Relaxed structures from a DFT study of interstitial H in amorphous In-Ga-Zn oxide (In:Ga:Zn = 2:2:1)

They can include metastable forms and reference structures, such as a clean host or a free molecule. Learned potentials proposed many of the starting structures, and made any amorphous part.

A periodic cell (Ga28HIn28O98Zn14, charge -1), relaxed in r2SCAN:
169
Lattice="13.0333 0 0 0 13.0333 0 0 0 13.0333" pbc="T T T"
O 0.559 0.294 0.033
Zn 0.679 2.278 0.011
O 11.329 2.477 0.09
In 7.059 2.712 0.234
O 1.821 6.437 0.297
O 4.862 6.893 0.272
O 8.204 11.392 0.315
Ga 4.551 0.153 0.375
In 11.718 12.308 0.38
O 10.389 5.485 0.473
O 5.528 9.702 0.569
O 2.101 3.458 0.732
O 6.373 0.825 0.769
Zn 3.536 10.228 0.804
Zn 12.855 9.374 1.145
O 3.305 1.095 1.495
In 8.481 5.869 1.478
Ga 3.27 6.487 1.489
Ga 6.895 10.773 1.453
O 11.925 7.666 1.619
O 12.935 11.185 1.768
O 10.627 0.324 1.901
Ga 11.38 2.054 1.914
O 7.452 3.932 1.892
O 4.132 4.829 1.87
O 5.389 11.871 1.933
In 1.429 0.136 1.998
Ga 3.366 2.998 1.973
In 5.704 8.119 2.031
O 3.597 8.238 2.058
O 0.164 1.955 2.199
O 7.57 9.144 2.228
O 2.661 11.253 2.292
O 6.606 6.323 2.63
Ga 5.784 4.614 2.691
O 12.713 5.029 2.744
O 5.208 2.536 2.765
O 10.35 3.283 2.788
In 6.265 0.563 2.895
Ga 0.254 6.868 2.901
O 0.934 8.864 2.875
O 9.695 6.278 3.078
O 2.071 6.36 3.077
O 8.053 11.547 3.148
Ga 9.404 12.815 3.22
O 8.186 1.165 3.314
Zn 8.523 3.004 3.309
Ga 10.982 4.957 3.286
Zn 10.723 7.906 3.35
Ga 1.094 10.682 3.286
O 2.579 3.238 3.695
Zn 0.512 3.415 3.772
Zn 2.687 8.335 3.793
O 5.187 9.36 3.837
Ga 8.293 9.809 3.812
In 4.19 11.182 3.768
O 10.123 9.611 3.864
O 0.809 12.449 3.932
O 12.278 7.345 4.421
Zn 4.272 2.53 4.508
O 5.118 4.542 4.478
O 5.433 12.627 4.534
In 2.874 5.197 4.663
O 10.509 12.583 4.712
Zn 12.439 0.32 4.823
O 2.373 10.266 4.784
O 12.442 2.243 4.901
O 8.089 3.935 4.933
O 10.957 4.896 5.162
Zn 11.056 10.647 5.159
O 3.574 7.229 5.258
O 0.829 4.859 5.443
In 5.684 8.117 5.356
O 7.572 9.171 5.394
Ga 6.509 4.522 5.669
Ga 9.526 4.244 6.03
O 6.732 6.364 5.962
O 4.362 1.608 6.083
In 12.317 6.216 6.128
H 7.664 6.489 6.207
O 12.71 10.204 6.206
In 5.807 0.178 6.504
Ga 1.526 10.554 6.454
O 7.808 0.744 6.684
Ga 11.999 2.399 6.66
O 3.145 4.511 6.659
In 9.784 13.013 6.812
O 11.842 0.522 6.924
O 9.89 10.899 6.874
O 10.244 2.914 7.133
O 6.128 3.543 7.114
O 4.273 11.927 7.122
O 10.16 8.238 7.25
Ga 1.375 4.577 7.271
In 2.909 7.501 7.254
O 5.239 8.324 7.349
In 8.349 9.457 7.332
O 8.859 5.318 7.354
O 1.434 12.147 7.38
O 0.998 6.542 7.537
In 4.104 2.942 7.643
O 2.606 9.515 7.576
O 0.111 3.246 7.78
In 11.489 9.76 7.889
Ga 2.954 12.915 8.047
O 11.449 5.887 8.103
In 4.684 10.168 8.136
Ga 9.648 6.776 8.277
O 6.853 10.6 8.277
O 2.659 1.651 8.379
Zn 12.881 12.728 8.414
Ga 7.746 1.311 8.514
In 6.075 6.747 8.628
O 5.954 0.822 8.689
O 7.989 7.807 8.74
Ga 6.523 4.228 8.825
O 3.933 6.603 8.784
O 9.347 0.481 8.859
In 9.759 3.988 8.981
O 1.855 4.438 9.134
O 7.898 3.019 9.216
O 11.784 11.332 9.263
O 12.252 8.646 9.445
O 4.863 3.584 9.48
In 12.815 6.68 9.53
In 1.068 2.565 9.64
O 3.575 12.393 9.773
Ga 2.916 5.69 9.925
O 0.284 0.715 9.961
O 9.505 5.895 9.966
Zn 10.176 12.209 10
Ga 7.211 10.52 10.103
Ga 5.253 0.038 10.223
O 4.895 9.863 10.172
O 9.096 10.619 10.202
O 1.665 6.978 10.46
O 10.692 3.108 10.594
O 5.953 6.806 10.821
O 1.376 11.021 10.803
In 12.603 10.092 10.898
Zn 3.237 10.589 10.932
O 6.658 12.102 10.909
In 8.243 7.152 11.06
In 4.102 2.925 11.271
In 1.799 12.972 11.308
O 2.272 1.979 11.352
O 7.337 9.109 11.394
O 3.346 4.928 11.533
O 12.083 6.306 11.515
O 4.969 1.091 11.714
O 0.4 3.842 11.732
O 10.618 13.025 11.725
Ga 10.23 1.743 11.764
In 5.26 8.573 11.823
In 11.433 4.401 12.074
Ga 1.74 7.846 12.081
O 8.434 1.703 12.166
O 3.159 9.003 12.231
In 9.259 10.008 12.216
Ga 5.768 5.657 12.311
O 5.624 3.848 12.42
O 9.714 8.005 12.411
O 0.19 8.703 12.407
Zn 7.647 12.953 12.373
Ga 1.782 4.761 12.541
O 11.28 10.487 12.526
O 3.471 11.909 12.602
O 7.588 5.907 12.672
Ga 11.236 7.117 12.975

A periodic cell (Ga28HIn28O98Zn14, charge -1), relaxed in HSE06:
169
Lattice="13.0333 0 0 0 13.0333 0 0 0 13.0333" pbc="T T T"
O 0.562 0.315 0.025
Zn 0.66 2.297 0.044
O 11.287 2.505 0.115
In 7.008 2.687 0.242
Ga 4.518 0.195 0.349
O 1.839 6.431 0.287
O 4.868 6.891 0.262
O 8.197 11.372 0.321
In 11.731 12.318 0.374
O 10.381 5.501 0.454
O 5.54 9.682 0.573
O 2.137 3.443 0.714
O 6.321 0.808 0.773
Zn 3.568 10.253 0.797
Zn 12.889 9.368 1.153
O 3.285 1.086 1.502
In 8.485 5.838 1.472
Ga 3.279 6.476 1.483
Ga 6.904 10.751 1.471
O 11.937 7.661 1.61
O 12.975 11.2 1.734
O 10.643 0.313 1.91
Ga 11.369 2.053 1.921
O 7.44 3.912 1.879
O 4.138 4.821 1.863
In 1.419 0.123 1.987
Ga 3.367 2.992 1.982
In 5.706 8.105 2.031
O 5.417 11.829 1.973
O 3.617 8.204 2.069
O 0.155 1.95 2.19
O 7.553 9.135 2.261
O 2.688 11.252 2.302
O 6.615 6.31 2.591
Ga 5.785 4.616 2.679
O 5.197 2.513 2.756
O 10.346 3.271 2.814
O 12.701 5.021 2.755
In 6.245 0.539 2.899
Ga 0.252 6.853 2.902
O 0.938 8.874 2.881
O 9.698 6.26 3.059
O 2.066 6.354 3.075
O 8.083 11.527 3.156
Ga 9.406 12.808 3.22
O 8.168 1.144 3.272
Zn 8.512 2.985 3.313
Ga 10.977 4.945 3.305
Zn 10.731 7.887 3.344
Ga 1.123 10.688 3.28
O 2.581 3.253 3.695
Zn 0.511 3.411 3.781
Zn 2.697 8.326 3.792
Ga 8.296 9.8 3.831
In 4.214 11.155 3.768
O 5.161 9.318 3.859
O 10.116 9.578 3.888
O 0.798 12.448 3.911
O 12.287 7.334 4.42
Zn 4.272 2.545 4.504
O 5.134 4.535 4.46
O 5.433 12.605 4.543
In 2.863 5.204 4.665
O 10.506 12.578 4.715
Zn 12.432 0.325 4.817
O 2.376 10.273 4.786
O 12.438 2.245 4.913
O 8.106 3.918 4.945
O 10.956 4.913 5.175
Zn 11.042 10.634 5.172
O 3.566 7.212 5.275
O 0.831 4.868 5.445
In 5.688 8.114 5.379
O 7.557 9.191 5.415
Ga 6.521 4.525 5.652
O 6.754 6.362 5.91
Ga 9.532 4.258 6.044
O 4.401 1.605 6.067
In 12.333 6.217 6.125
H 7.659 6.478 6.235
O 12.707 10.198 6.226
In 5.81 0.163 6.502
Ga 1.528 10.537 6.453
O 3.138 4.481 6.638
O 7.808 0.718 6.678
Ga 11.992 2.4 6.669
In 9.78 12.993 6.815
O 11.823 0.53 6.925
O 9.884 10.898 6.883
O 6.119 3.557 7.092
O 10.26 2.956 7.164
O 4.299 11.912 7.155
Ga 1.381 4.578 7.267
In 2.909 7.495 7.258
O 10.143 8.272 7.289
In 8.34 9.457 7.342
O 8.857 5.335 7.352
O 5.252 8.31 7.361
O 1.446 12.127 7.379
O 1.014 6.536 7.535
In 4.109 2.931 7.613
O 2.624 9.503 7.56
O 0.126 3.241 7.765
In 11.486 9.772 7.901
Ga 2.962 12.894 8.049
O 11.462 5.948 8.085
In 4.697 10.146 8.146
O 2.667 1.636 8.321
Ga 9.644 6.784 8.274
O 6.856 10.581 8.299
Zn 12.885 12.718 8.397
Ga 7.746 1.304 8.498
O 5.967 0.801 8.685
In 6.071 6.744 8.654
O 7.979 7.807 8.744
O 9.342 0.476 8.844
Ga 6.503 4.225 8.804
O 3.922 6.6 8.784
In 9.718 3.995 9.002
O 1.855 4.429 9.126
O 7.878 3.015 9.19
O 11.783 11.337 9.266
O 4.859 3.551 9.449
O 12.285 8.676 9.441
In 12.803 6.711 9.53
In 1.113 2.539 9.582
O 3.563 12.419 9.786
O 0.302 0.722 9.93
Ga 2.89 5.697 9.916
O 9.492 5.905 9.953
Zn 10.196 12.241 10.017
Ga 7.225 10.539 10.115
Ga 5.244 0.052 10.221
O 4.857 9.855 10.173
O 9.094 10.665 10.235
O 1.648 6.977 10.464
O 10.625 3.137 10.632
O 5.964 6.825 10.827
O 1.366 11.05 10.828
In 12.613 10.103 10.903
Zn 3.223 10.603 10.944
O 6.628 12.101 10.918
In 8.252 7.175 11.055
In 4.104 2.951 11.25
O 2.285 1.994 11.302
In 1.784 12.999 11.297
O 7.338 9.12 11.384
O 3.331 4.925 11.512
O 12.061 6.312 11.496
O 10.632 0.031 11.739
O 4.962 1.123 11.702
Ga 10.193 1.766 11.804
O 0.382 3.849 11.788
In 5.261 8.583 11.821
In 11.429 4.412 12.077
Ga 1.747 7.847 12.084
O 8.403 1.689 12.208
O 3.162 9.006 12.238
In 9.272 10.023 12.216
Ga 5.799 5.675 12.312
O 5.647 3.866 12.383
O 9.733 8.032 12.379
O 0.203 8.713 12.404
Zn 7.617 12.934 12.39
Ga 1.79 4.753 12.543
O 11.286 10.519 12.504
O 3.476 11.927 12.603
O 7.606 5.948 12.672
Ga 11.232 7.124 12.966
